Relaxed structures from a DFT study of a Si dangling bond (backed by two Si and one O) near the interface of HfO2/SiO2 on Si(001)

They can include metastable forms and reference structures, such as a clean host or a free molecule. Learned potentials proposed many of the starting structures, and made any amorphous part.

A periodic cell (H3Hf33O130Si122, charge -1), relaxed in r2SCAN:
288
Lattice="10.8885 0 0 0 10.8885 0 1.0762 -0.3654 37.9438" pbc="T T T"
Si 4.181 9.471 0.019
O 2.845 2.743 0.127
O 8.327 8.101 0.18
Si 4.029 3.858 0.288
Si 9.46 9.263 0.267
Si 1.618 1.7 0.427
Si 2.016 7.067 0.363
Si 7.163 7.003 0.507
Si 7.514 1.803 0.571
Si 9.179 3.586 0.606
Si 0.25 8.151 1.539
Si 2.9 10.87 1.519
Si 5.668 2.773 1.649
Si 5.551 8.283 1.636
Si 8.475 0.017 1.713
Si 3.038 5.481 1.713
Si 0.11 2.76 1.837
Si 8.291 5.399 1.786
Si 4.245 1.353 2.935
Si 9.78 6.799 2.983
Si 1.556 9.56 2.957
Si 7.002 9.551 3.002
Si 6.922 4.104 3.148
Si 1.564 4.164 3.05
Si 4.374 6.841 3.084
Si 9.784 1.297 3.181
Si 5.623 0.025 4.349
Si 2.932 2.736 4.347
Si 2.915 8.195 4.349
Si 8.392 8.175 4.342
Si 8.346 2.706 4.427
Si 0.214 5.493 4.422
Si 5.635 5.478 4.508
Si 0.262 10.831 4.466
Si 4.282 9.544 5.738
Si 1.604 1.375 5.763
Si 6.971 1.358 5.76
Si 4.248 4.085 5.78
Si 9.732 4.094 5.759
Si 7.055 6.839 5.782
Si 1.572 6.855 5.757
Si 9.73 9.503 5.773
Si 2.95 0.02 7.139
Si 8.356 -0.002 7.096
Si 0.214 2.728 7.114
Si 5.632 2.731 7.119
Si 2.907 5.476 7.115
Si 8.389 5.454 7.146
Si 0.203 8.163 7.142
Si 5.658 8.194 7.118
Si 4.312 1.38 8.509
Si 9.713 1.362 8.46
Si 1.56 4.118 8.477
Si 6.996 4.084 8.481
Si 4.291 6.812 8.476
Si 9.743 6.811 8.522
Si 1.568 9.531 8.482
Si 7.022 9.549 8.491
Si 11.054 -0.019 9.817
Si 8.345 2.709 9.839
Si 2.952 2.786 9.825
Si 5.645 5.448 9.849
Si 2.948 8.183 9.845
Si 5.689 0.026 9.86
Si 11.095 5.445 9.874
Si 8.365 8.18 9.867
Si 1.559 1.383 11.066
Si 9.681 4.086 11.188
Si 1.582 6.823 11.211
Si 6.986 6.817 11.215
Si 4.349 9.538 11.194
Si 7.024 1.361 11.279
Si 4.315 4.107 11.264
Si 9.704 9.539 11.259
Si 2.962 0.089 12.4
Si 11.059 2.659 12.429
Si 2.962 5.516 12.601
Si 8.337 5.463 12.572
Si 5.677 8.183 12.628
Si 11.107 8.176 12.576
Si 8.328 -0.035 12.693
Si 5.675 2.731 12.653
Si 1.527 4.043 13.713
Si 1.665 9.61 13.751
Si 4.277 1.315 13.931
Si 9.784 1.328 13.929
Si 9.731 6.817 13.934
Si 7.011 4.122 14.029
Si 4.252 6.919 14.05
Si 7 9.485 14.155
Si 2.622 2.519 15.069
Si 10.935 5.183 15.075
Si 0.557 0.189 15.17
Si 8.726 2.971 15.191
Si 3.277 8.775 15.224
Si 5.091 10.402 15.242
Si 5.85 5.768 15.314
Si 8.239 7.849 15.462
O 1.568 1.394 15.625
O 9.842 4.086 15.692
O 7.058 6.768 15.78
H 0.834 5.808 16.162
O 3.054 3.334 16.413
O 8.175 2.195 16.525
H 5.362 -0.056 16.645
O 11.197 10.256 16.577
O 5.113 5.409 16.728
O 2.49 8.658 16.699
O 8.908 8.104 16.957
Si 1.283 9.368 17.543
O 6.47 3.552 17.915
Si 7.858 2.723 18.018
Si 2.588 3.388 17.959
O 10.027 5.922 18.001
O 1.064 3.983 18.089
Si 5.309 4.656 18.131
Si 9.784 7.514 18.197
O 11.223 8.254 18.236
O 9.22 3.48 18.517
O 2.677 1.906 18.578
O 3.822 4.218 18.646
Si 10.498 4.504 18.652
O 1.961 10.267 18.71
O 7.453 1.507 18.981
O 5.941 5.583 19.304
Si 2.067 0.77 19.534
O 9.005 7.754 19.634
O 0.566 1.292 19.904
O 6.666 10.083 19.999
O 10.723 4.755 20.226
Si 7.533 0.557 20.269
O 9.129 0.267 20.457
Si 6.387 5.199 20.816
O 2.932 0.596 20.885
Si 10.391 1.046 21.07
O 7.831 4.541 21.089
Si 9.199 8.003 21.229
Hf 5.999 8.811 21.329
O 5.285 4.167 21.449
O 6.386 6.672 21.518
O 10.37 8.963 21.596
O 7.077 1.223 21.661
O 3.253 5.77 21.673
Hf 9.721 4.478 21.836
O 10.033 2.43 21.912
O 4.145 8.243 21.88
O 9.323 6.592 22.083
O 7.862 8.583 22.063
O 2.853 3.154 22.18
Si 3.889 4.378 22.204
O 1.549 7.706 22.163
O 11.044 0.291 22.35
Si 3.015 7.198 22.378
O 5.39 10.291 22.59
Hf 3.151 1.045 22.799
Hf 0.692 9.245 23.137
O 11.294 4.824 23.155
Hf 7.587 6.65 23.342
O 2.585 9.966 23.297
Hf 6.58 0.861 23.55
O 4.905 1.971 23.595
O 1.592 1.822 23.744
O 6.473 5.023 23.825
O 3.84 4.616 23.86
Hf 10.437 1.549 23.975
O 8.411 1.993 24.017
O 8.862 4.878 23.959
O 5.882 7.632 24.043
O 3.351 7.224 24.053
Hf 4.438 9.21 24.142
Hf 1.847 3.837 24.186
Hf 10.431 6.043 24.747
O 11.463 7.839 24.671
O 10.636 10.61 24.745
O 8.732 7.464 24.798
O 6.224 10.159 24.904
Hf 7.503 3.619 25.022
Hf 5.044 5.937 24.993
O 3.721 0.344 25.066
O 11.002 3.082 25.27
O 1.383 5.491 25.475
O 6.583 1.683 25.556
Hf 4.544 2.207 25.736
O 2.72 3.018 25.908
O 5.588 4.022 25.932
Hf 2.159 7.326 26.022
O 3.72 8.782 26.042
O 6.702 6.282 26.329
O 3.762 6.033 26.512
O 8.603 9.78 26.534
O 9.793 6.005 26.619
Hf 6.817 -0.236 26.774
Hf 8.3 7.596 26.798
Hf 10.523 10.427 26.805
O 1.459 0.782 26.853
O 7.998 3.768 26.911
O 1.284 9.128 26.878
Hf 3.021 10.48 26.922
O 9.925 1.46 27.042
Hf 0.942 2.721 27.176
O 4.697 0.892 27.359
O 6.494 8.826 27.569
Hf 6.514 4.924 27.903
O 9.975 7.956 28.029
O 1.954 6.915 28.078
O 7.27 1.143 28.201
O 10.392 3.924 28.207
O 2.246 3.8 28.323
Hf 8.879 2.505 28.392
O 4.911 3.674 28.455
Hf 3.384 5.479 28.504
O 8.025 6.185 28.554
Hf 9.958 5.862 28.768
O 5.228 6.396 28.853
O 2.777 9.733 28.88
O 10.624 10.343 28.881
Hf 0.838 8.52 28.991
Hf 5.602 1.887 29.223
O 0.928 1.877 29.345
O 7.305 3.484 29.411
Hf 5.761 8.339 29.406
O 5.415 10.502 29.674
O 3.727 1.519 29.895
O 11.078 6.941 30.114
Hf 2.356 2.982 30.212
O 9.288 1.894 30.277
O 2.907 5.12 30.383
O 7.377 8.204 30.377
Hf 3.611 10.376 30.541
Hf 10.905 0.499 30.597
O 9.542 4.682 30.739
O 4.405 8.486 30.901
O 0.92 9.37 30.893
O 5.849 2.517 31.242
Hf 7.931 3.259 31.413
O 1.942 0.869 31.605
O 1.053 3.698 31.655
Si 7.713 8.404 31.948
Si 10.576 4.516 31.965
O 3.502 3.39 32.07
O 7.064 4.939 32.076
O 9.177 7.843 32.192
Hf 11.17 7.88 32.163
O 9.88 0.1 32.275
O 2.399 7.224 32.265
O 7.468 9.954 32.308
Si 4.829 2.606 32.521
Hf 2.519 5.197 32.477
O 7.805 1.706 32.613
O 11.239 5.826 32.624
O 3.196 9.844 32.703
O 6.503 7.594 32.765
Si 8.407 0.25 32.928
O 4.255 1.115 32.862
O 4.719 5.954 32.949
Si 2.738 0.484 33.002
Hf 4.052 7.965 32.997
O 9.749 3.604 33.058
Si 6.371 5.942 33.106
O 5.435 3.318 33.85
O 11.18 8.732 33.939
O 1.911 0.787 34.314
O 2.427 5.196 34.426
O 8.262 0.071 34.544
O 7.178 5.831 34.512
Si 9.973 3.443 34.733
O 3.391 7.605 34.821
O 11.499 2.887 35.058
O 8.77 2.514 35.231
O 9.24 7.47 35.227
O 3.48 2.539 35.31
O 9.628 4.921 35.271
Si 5.107 2.796 35.387
Si 10.733 8.142 35.374
O 6.196 1.573 35.51
Si 1.948 1.959 35.456
Si 8.472 6.064 35.489
Si 2.419 6.442 35.463
Si 7.803 1.24 35.567
O 11.797 6.973 35.711
O 5.432 3.808 36.619
O 10.798 9.223 36.606
O 1.86 1.27 36.911
O 2.833 5.868 36.917
O 7.859 5.992 36.981
O 8.175 0.797 37.057
H 10.723 3.631 37.209
O 4.069 7.9 37.842

A periodic cell (H3Hf33O130Si122, charge -1), relaxed in r2SCAN:
288
Lattice="10.8885 0 0 0 10.8885 0 1.0762 -0.3654 37.9438" pbc="T T T"
O 2.84 2.792 0.067
O 8.376 8.086 0.121
Si 4.046 3.881 0.276
Si 9.487 9.27 0.258
Si 1.577 1.816 0.401
Si 2.016 7.051 0.354
Si 7.26 6.96 0.481
Si 7.516 1.802 0.579
Si 9.178 3.579 0.615
Si 3.723 9.043 1.106
Si 0.278 8.166 1.534
Si 2.759 0.149 1.611
Si 5.673 2.786 1.643
Si 8.494 0.018 1.705
Si 3.058 5.49 1.713
Si 8.322 5.384 1.805
Si 5.717 8.147 1.757
Si 0.095 2.79 1.861
Si 4.262 1.396 2.973
Si 9.801 6.814 2.993
Si 1.558 9.556 2.984
Si 1.581 4.176 3.064
Si 4.381 6.807 3.136
Si 7.055 9.574 3.054
Si 9.782 1.298 3.198
Si 6.923 4.103 3.163
Si 2.933 8.213 4.337
Si 5.622 0.026 4.373
Si 2.925 2.743 4.379
Si 8.35 2.711 4.418
Si 0.232 5.508 4.438
Si 8.412 8.168 4.375
Si 0.223 10.836 4.501
Si 5.644 5.431 4.552
Si 1.591 1.371 5.781
Si 6.982 1.367 5.768
Si 4.246 4.064 5.821
Si 9.738 4.096 5.757
Si 7.058 6.827 5.798
Si 1.594 6.872 5.77
Si 4.281 9.54 5.758
Si 9.722 9.502 5.814
Si 2.947 0.021 7.147
Si 8.348 -0.005 7.115
Si 0.212 2.731 7.121
Si 5.635 2.719 7.14
Si 2.907 5.474 7.129
Si 5.663 8.19 7.125
Si 8.396 5.449 7.153
Si 0.21 8.161 7.156
Si 4.309 1.373 8.523
Si 9.711 1.365 8.467
Si 1.557 4.118 8.486
Si 6.999 4.082 8.49
Si 4.293 6.812 8.483
Si 9.745 6.81 8.529
Si 1.57 9.531 8.492
Si 7.016 9.548 8.504
Si 11.052 -0.019 9.822
Si 8.344 2.708 9.848
Si 2.949 2.785 9.832
Si 5.681 0.018 9.873
Si 5.646 5.447 9.855
Si 11.096 5.447 9.882
Si 2.949 8.182 9.852
Si 8.364 8.178 9.871
Si 1.558 1.38 11.073
Si 9.681 4.085 11.193
Si 1.582 6.823 11.219
Si 6.985 6.818 11.22
Si 4.344 9.533 11.208
Si 7.021 1.357 11.284
Si 4.313 4.106 11.269
Si 9.702 9.538 11.264
Si 2.958 0.085 12.41
Si 11.057 2.657 12.433
Si 2.961 5.515 12.607
Si 8.336 5.463 12.573
Si 5.675 8.18 12.636
Si 11.106 8.176 12.582
Si 8.326 -0.038 12.698
Si 5.672 2.729 12.657
Si 1.524 4.041 13.715
Si 1.66 9.609 13.759
Si 4.274 1.314 13.936
Si 9.781 1.328 13.932
Si 9.727 6.816 13.936
Si 7.009 4.123 14.028
Si 4.248 6.918 14.054
Si 6.996 9.483 14.159
Si 2.619 2.518 15.07
Si 10.932 5.183 15.076
Si 0.553 0.19 15.174
Si 8.724 2.975 15.189
Si 3.274 8.774 15.229
Si 5.088 10.401 15.246
Si 5.848 5.767 15.313
Si 8.233 7.847 15.462
O 1.565 1.394 15.632
O 9.84 4.086 15.697
O 7.055 6.765 15.788
H 0.832 5.809 16.163
O 3.052 3.336 16.413
O 8.166 2.201 16.523
H 5.361 -0.056 16.649
O 11.192 10.257 16.584
O 5.109 5.404 16.726
O 2.486 8.655 16.705
O 8.904 8.107 16.957
Si 1.279 9.366 17.544
O 6.462 3.55 17.929
Si 7.852 2.724 18.016
Si 2.584 3.389 17.956
O 10.019 5.922 18
O 1.059 3.982 18.087
Si 5.301 4.656 18.131
Si 9.779 7.515 18.194
O 11.218 8.251 18.241
O 9.215 3.478 18.519
O 2.674 1.906 18.575
O 3.814 4.22 18.648
Si 10.492 4.503 18.647
O 1.956 10.263 18.715
O 7.454 1.5 18.972
O 5.931 5.589 19.301
Si 2.062 0.771 19.529
O 8.998 7.754 19.632
O 11.45 1.295 19.898
O 6.663 10.081 19.993
O 10.719 4.757 20.221
Si 7.53 0.555 20.262
O 9.125 0.265 20.456
Si 6.379 5.201 20.809
O 2.927 0.599 20.882
Si 10.387 1.048 21.063
O 7.824 4.546 21.086
Si 9.193 8.005 21.225
Hf 5.994 8.811 21.32
O 5.278 4.168 21.445
O 6.377 6.674 21.515
O 10.361 8.967 21.594
O 7.072 1.224 21.652
O 3.247 5.773 21.667
Hf 9.714 4.48 21.827
O 10.027 2.432 21.907
O 4.139 8.246 21.88
O 9.319 6.594 22.081
O 7.854 8.583 22.059
O 2.843 3.158 22.175
Si 3.882 4.38 22.197
O 1.542 7.709 22.157
O 11.043 0.295 22.343
Si 3.007 7.2 22.373
O 5.387 10.292 22.582
Hf 3.143 1.049 22.792
O 11.287 4.828 23.149
Hf 0.686 9.249 23.13
Hf 7.58 6.651 23.335
O 2.579 9.969 23.293
Hf 6.573 0.864 23.54
O 4.898 1.974 23.586
O 1.585 1.826 23.739
O 6.465 5.024 23.819
O 3.833 4.618 23.854
Hf 10.43 1.553 23.965
O 8.403 1.996 24.009
O 8.855 4.881 23.955
O 3.343 7.225 24.048
O 5.875 7.633 24.038
Hf 4.432 9.211 24.131
Hf 1.84 3.841 24.178
Hf 10.425 6.047 24.737
O 11.457 7.843 24.665
O 10.628 10.614 24.737
O 8.726 7.469 24.789
O 6.216 10.162 24.896
Hf 7.497 3.622 25.013
Hf 5.037 5.94 24.985
O 3.713 0.349 25.058
O 10.995 3.087 25.262
O 6.576 1.686 25.549
O 1.375 5.495 25.468
Hf 4.537 2.212 25.725
O 2.713 3.023 25.901
O 5.582 4.026 25.927
Hf 2.153 7.331 26.014
O 3.712 8.787 26.034
O 6.696 6.286 26.321
O 3.756 6.037 26.505
O 8.595 9.785 26.525
O 9.785 6.01 26.61
Hf 6.81 -0.23 26.763
O 1.45 0.787 26.845
Hf 8.293 7.602 26.787
Hf 10.515 10.432 26.795
O 7.992 3.773 26.904
O 1.277 9.133 26.87
Hf 3.014 10.486 26.91
O 9.918 1.465 27.034
Hf 0.935 2.726 27.164
O 4.689 0.899 27.351
O 6.487 8.83 27.558
Hf 6.507 4.929 27.893
O 9.969 7.963 28.017
O 1.947 6.92 28.071
O 7.263 1.149 28.192
O 10.386 3.929 28.198
O 2.238 3.804 28.316
Hf 8.873 2.51 28.382
O 4.903 3.681 28.447
Hf 3.377 5.483 28.494
O 8.017 6.192 28.546
Hf 9.95 5.868 28.755
O 5.222 6.401 28.845
O 2.766 9.741 28.87
O 10.615 10.349 28.874
Hf 0.83 8.525 28.982
Hf 5.595 1.895 29.21
O 0.921 1.88 29.338
O 7.298 3.489 29.401
Hf 5.758 8.343 29.393
O 5.409 10.505 29.662
O 3.723 1.524 29.887
O 11.068 6.947 30.104
Hf 2.351 2.984 30.201
O 9.278 1.899 30.27
O 2.904 5.121 30.375
O 7.374 8.221 30.368
Hf 3.606 10.381 30.527
Hf 10.896 0.504 30.588
O 9.532 4.687 30.724
O 4.395 8.488 30.883
O 0.908 9.375 30.885
O 5.842 2.526 31.231
Hf 7.923 3.264 31.401
O 1.939 0.872 31.596
O 1.043 3.702 31.643
Si 10.566 4.52 31.948
Si 7.705 8.415 31.94
O 3.492 3.391 32.067
O 7.064 4.948 32.067
O 2.387 7.224 32.247
O 9.167 7.849 32.188
Hf 11.159 7.884 32.152
O 9.873 0.111 32.272
O 7.461 9.962 32.313
Si 4.825 2.613 32.513
Hf 2.506 5.197 32.462
O 7.794 1.714 32.609
O 11.227 5.828 32.612
O 3.195 9.849 32.694
O 6.492 7.603 32.752
Si 8.4 0.261 32.925
O 4.256 1.12 32.856
O 4.715 5.956 32.937
Si 2.738 0.49 32.99
O 9.736 3.607 33.041
Hf 4.041 7.963 32.97
Si 6.366 5.95 33.094
O 5.441 3.326 33.838
O 11.18 8.742 33.926
O 1.915 0.8 34.304
O 2.421 5.205 34.411
O 8.255 0.089 34.544
O 7.176 5.851 34.502
Si 9.968 3.457 34.715
O 3.389 7.615 34.802
O 11.496 2.906 35.029
O 8.768 2.534 35.233
O 9.634 4.94 35.243
O 9.24 7.49 35.218
O 3.48 2.562 35.29
Si 1.946 1.987 35.429
Si 5.109 2.817 35.377
Si 2.417 6.452 35.446
Si 10.738 8.159 35.366
O 6.187 1.579 35.508
Si 8.479 6.078 35.469
Si 7.802 1.261 35.568
O 11.797 6.984 35.7
O 5.453 3.831 36.602
O 10.818 9.244 36.594
O 1.843 1.315 36.891
O 2.835 5.872 36.896
O 7.876 5.988 36.967
O 8.155 0.804 37.058
H 10.731 3.643 37.223
O 4.12 7.879 37.763

A periodic cell (H3Hf33O130Si122, net moment 1 μB), relaxed in r2SCAN:
288
Lattice="10.8885 0 0 0 10.8885 0 1.0762 -0.3654 37.9438" pbc="T T T"
O 2.851 2.739 0.131
O 8.321 8.115 0.185
Si 4.035 3.859 0.276
Si 9.463 9.273 0.251
Si 1.588 1.744 0.407
Si 2.005 7.052 0.368
Si 4.11 9.404 0.435
Si 7.204 6.974 0.484
Si 7.511 1.801 0.556
Si 9.181 3.584 0.593
Si 0.242 8.152 1.532
Si 2.817 0.068 1.611
Si 5.675 2.784 1.641
Si 8.486 0.025 1.703
Si 3.032 5.467 1.711
Si 5.641 8.196 1.738
Si 0.099 2.772 1.846
Si 8.308 5.388 1.788
Si 4.274 1.384 2.968
Si 9.785 6.798 2.99
Si 1.527 9.534 2.992
Si 7.037 9.58 3.039
Si 1.562 4.163 3.063
Si 4.344 6.804 3.123
Si 9.784 1.299 3.186
Si 6.927 4.106 3.151
Si 5.63 0.031 4.377
Si 2.928 2.743 4.37
Si 8.349 2.709 4.434
Si 0.215 5.495 4.434
Si 2.915 8.195 4.377
Si 8.404 8.171 4.362
Si 5.645 5.466 4.53
Si 0.253 10.84 4.489
Si 1.606 1.375 5.782
Si 6.98 1.367 5.778
Si 4.25 4.083 5.8
Si 9.733 4.095 5.769
Si 7.057 6.839 5.798
Si 1.569 6.851 5.777
Si 4.285 9.547 5.758
Si 9.732 9.502 5.793
Si 8.359 0.001 7.113
Si 0.213 2.732 7.128
Si 5.636 2.733 7.137
Si 2.909 5.476 7.132
Si 5.661 8.194 7.134
Si 2.951 0.022 7.156
Si 8.392 5.454 7.159
Si 0.205 8.163 7.16
Si 4.313 1.382 8.523
Si 9.716 1.365 8.475
Si 1.56 4.119 8.491
Si 6.998 4.087 8.496
Si 4.293 6.813 8.491
Si 9.743 6.811 8.536
Si 1.569 9.533 8.498
Si 7.025 9.55 8.504
Si 11.055 -0.017 9.831
Si 2.953 2.788 9.838
Si 5.691 0.028 9.871
Si 8.346 2.711 9.852
Si 5.647 5.45 9.863
Si 11.096 5.446 9.886
Si 2.949 8.184 9.858
Si 8.366 8.18 9.879
Si 1.56 1.384 11.077
Si 9.681 4.088 11.199
Si 1.583 6.824 11.221
Si 6.987 6.819 11.228
Si 4.351 9.54 11.202
Si 7.025 1.362 11.29
Si 4.315 4.109 11.276
Si 9.704 9.54 11.271
Si 2.964 0.09 12.409
Si 11.059 2.659 12.438
Si 2.962 5.518 12.61
Si 8.337 5.464 12.583
Si 5.677 8.186 12.637
Si 11.108 8.177 12.585
Si 8.327 -0.035 12.702
Si 5.675 2.732 12.664
Si 1.526 4.044 13.718
Si 1.665 9.611 13.756
Si 4.277 1.315 13.941
Si 9.783 1.328 13.935
Si 9.731 6.818 13.942
Si 7.01 4.123 14.038
Si 4.25 6.923 14.055
Si 6.999 9.486 14.164
Si 2.62 2.521 15.075
Si 10.936 5.185 15.083
Si 0.555 0.188 15.175
Si 8.726 2.97 15.198
Si 3.275 8.776 15.233
Si 5.845 5.77 15.32
Si 5.091 10.404 15.252
Si 8.237 7.85 15.47
O 1.565 1.394 15.623
O 9.842 4.086 15.69
O 7.056 6.767 15.777
H 0.84 5.812 16.164
O 3.05 3.341 16.412
O 8.175 2.19 16.526
O 11.193 10.251 16.576
H 5.366 -0.051 16.652
O 5.1 5.419 16.728
O 2.484 8.654 16.699
O 8.906 8.108 16.957
Si 1.279 9.366 17.548
O 6.466 3.56 17.889
Si 7.85 2.728 18.018
Si 2.583 3.391 17.961
O 10.022 5.922 17.99
O 1.058 3.985 18.083
Si 5.304 4.658 18.13
Si 9.78 7.512 18.2
O 11.219 8.251 18.238
O 9.214 3.483 18.512
O 2.675 1.905 18.569
O 3.817 4.22 18.645
Si 10.492 4.506 18.651
O 1.96 10.268 18.706
O 7.434 1.518 18.98
O 5.941 5.582 19.299
Si 2.064 0.773 19.53
O 8.996 7.749 19.631
O 0.564 1.296 19.895
O 6.661 10.085 19.989
O 10.718 4.762 20.221
Si 7.528 0.558 20.262
O 9.125 0.273 20.437
Si 6.381 5.201 20.813
O 2.93 0.599 20.879
Si 10.385 1.049 21.058
O 7.825 4.545 21.086
Si 9.192 8.005 21.226
Hf 5.992 8.815 21.32
O 5.278 4.168 21.443
O 6.376 6.675 21.513
O 10.363 8.968 21.584
O 7.077 1.221 21.657
O 3.248 5.772 21.667
Hf 9.713 4.48 21.831
O 10.025 2.433 21.902
O 4.14 8.246 21.883
O 9.317 6.596 22.082
O 7.853 8.585 22.057
O 2.844 3.157 22.174
Si 3.883 4.379 22.198
O 1.542 7.709 22.155
O 11.036 0.295 22.339
Si 3.007 7.199 22.373
O 5.384 10.293 22.582
Hf 3.143 1.048 22.792
O 11.286 4.828 23.149
Hf 0.685 9.247 23.126
Hf 7.577 6.652 23.335
O 2.577 9.97 23.291
Hf 6.573 0.863 23.543
O 4.898 1.974 23.588
O 1.584 1.826 23.738
O 6.464 5.024 23.822
O 3.833 4.616 23.855
Hf 10.428 1.554 23.96
O 8.403 1.997 24.011
O 8.854 4.879 23.953
O 3.34 7.222 24.049
O 5.874 7.632 24.04
Hf 4.43 9.209 24.13
Hf 1.839 3.841 24.177
Hf 10.423 6.046 24.736
O 11.455 7.842 24.662
O 10.627 10.615 24.735
O 8.723 7.467 24.79
O 6.214 10.16 24.896
Hf 7.497 3.622 25.015
Hf 5.034 5.939 24.986
O 3.71 0.35 25.059
O 10.993 3.086 25.261
O 1.373 5.494 25.47
O 6.575 1.685 25.551
Hf 4.536 2.213 25.724
O 2.71 3.023 25.902
O 5.581 4.025 25.932
Hf 2.149 7.33 26.012
O 3.709 8.786 26.032
O 6.693 6.286 26.325
O 3.753 6.037 26.51
O 8.596 9.782 26.525
O 9.783 6.007 26.611
Hf 6.812 -0.232 26.761
O 1.448 0.788 26.85
Hf 8.291 7.599 26.786
Hf 10.515 10.433 26.79
O 7.989 3.77 26.908
O 1.273 9.132 26.869
Hf 3.013 10.487 26.906
O 9.917 1.465 27.035
Hf 0.931 2.727 27.159
O 4.684 0.902 27.354
O 6.488 8.828 27.559
Hf 6.502 4.928 27.893
O 9.966 7.957 28.022
O 1.937 6.916 28.072
O 7.259 1.145 28.194
O 10.382 3.926 28.204
O 2.233 3.803 28.321
Hf 8.869 2.507 28.379
O 4.897 3.679 28.454
Hf 3.371 5.483 28.494
O 8.016 6.184 28.55
Hf 9.948 5.866 28.752
O 5.216 6.4 28.849
O 2.764 9.732 28.867
O 10.612 10.346 28.874
Hf 0.827 8.524 28.977
Hf 5.59 1.891 29.206
O 0.917 1.879 29.348
O 7.291 3.482 29.405
Hf 5.757 8.34 29.389
O 5.401 10.497 29.661
O 3.72 1.519 29.898
O 11.062 6.948 30.114
Hf 2.348 2.982 30.202
O 9.271 1.893 30.273
O 2.897 5.124 30.381
O 7.372 8.214 30.369
Hf 3.597 10.375 30.521
Hf 10.891 0.502 30.585
O 9.529 4.678 30.74
O 4.395 8.483 30.889
O 0.914 9.373 30.885
O 5.843 2.513 31.238
Hf 7.92 3.256 31.395
O 1.935 0.87 31.604
O 1.047 3.7 31.654
Si 7.703 8.415 31.937
Si 10.568 4.516 31.959
O 3.494 3.392 32.071
O 7.063 4.939 32.075
Hf 11.156 7.879 32.138
O 9.164 7.854 32.2
O 9.873 0.102 32.275
O 2.387 7.223 32.257
O 7.453 9.963 32.309
Si 4.822 2.608 32.513
Hf 2.506 5.196 32.46
O 7.8 1.717 32.626
O 11.227 5.826 32.623
O 3.199 9.848 32.697
O 6.493 7.6 32.756
Si 8.399 0.256 32.919
O 4.249 1.125 32.883
O 4.715 5.954 32.943
Si 2.735 0.485 32.992
Hf 4.048 7.964 32.955
O 9.749 3.603 33.062
Si 6.366 5.948 33.092
O 5.433 3.322 33.846
O 11.187 8.728 33.929
O 1.913 0.786 34.313
O 2.43 5.212 34.422
O 8.253 0.074 34.542
O 7.175 5.844 34.505
Si 9.97 3.447 34.723
O 3.406 7.633 34.814
O 11.496 2.892 35.063
O 9.247 7.474 35.239
O 3.475 2.546 35.325
O 8.774 2.52 35.252
O 9.627 4.922 35.277
Si 1.944 1.965 35.438
Si 5.103 2.802 35.373
Si 2.434 6.467 35.438
Si 10.745 8.146 35.36
O 6.187 1.574 35.519
Si 8.474 6.067 35.469
Si 7.801 1.248 35.555
O 11.814 6.99 35.731
O 5.431 3.81 36.615
O 10.797 9.231 36.599
O 1.849 1.278 36.903
O 2.872 5.904 36.901
O 7.855 5.998 36.97
O 8.151 0.788 37.053
H 10.746 3.643 37.209
O 4.1 7.903 37.901
